Relaxed crystal structures

PtTeI (P42/mmc), relaxed in r2SCAN+rVV10:
{"group": "P4_2/mmc", "cell": {"a": 7.861, "c": 5.715}, "sites": [["Pt", "4j", 0.2469, 0, 0], ["Te", "4l", 0.2207, 0, 0.5], ["I", "4k", 0.2386, 0.5, 0.5]]}

PtTeI (Pmmn), relaxed in r2SCAN+rVV10:
{"group": "Pmmn", "origin": 2, "cell": {"a": 5.701, "b": 3.903, "c": 7.764}, "sites": [["Pt", "2b", 0.25, 0.75, 0.1234], ["Te", "2a", 0.25, 0.25, 0.8976], ["I", "2a", 0.25, 0.25, 0.3673]]}

BaSbI (P4/nmm), relaxed in r2SCAN+rVV10:
{"group": "P4/nmm", "origin": 2, "cell": {"a": 4.565, "c": 10.667}, "sites": [["Sb", "2a", 0.75, 0.25, 0], ["Ba", "2c", 0.25, 0.25, 0.2601], ["I", "2c", 0.25, 0.25, 0.618]]}

SrBiI (P4/nmm), relaxed in PBEsol:
{"group": "P4/nmm", "origin": 2, "cell": {"a": 4.543, "c": 9.947}, "sites": [["Bi", "2a", 0.75, 0.25, 0], ["Sr", "2c", 0.25, 0.25, 0.2689], ["I", "2c", 0.25, 0.25, 0.6206]]}
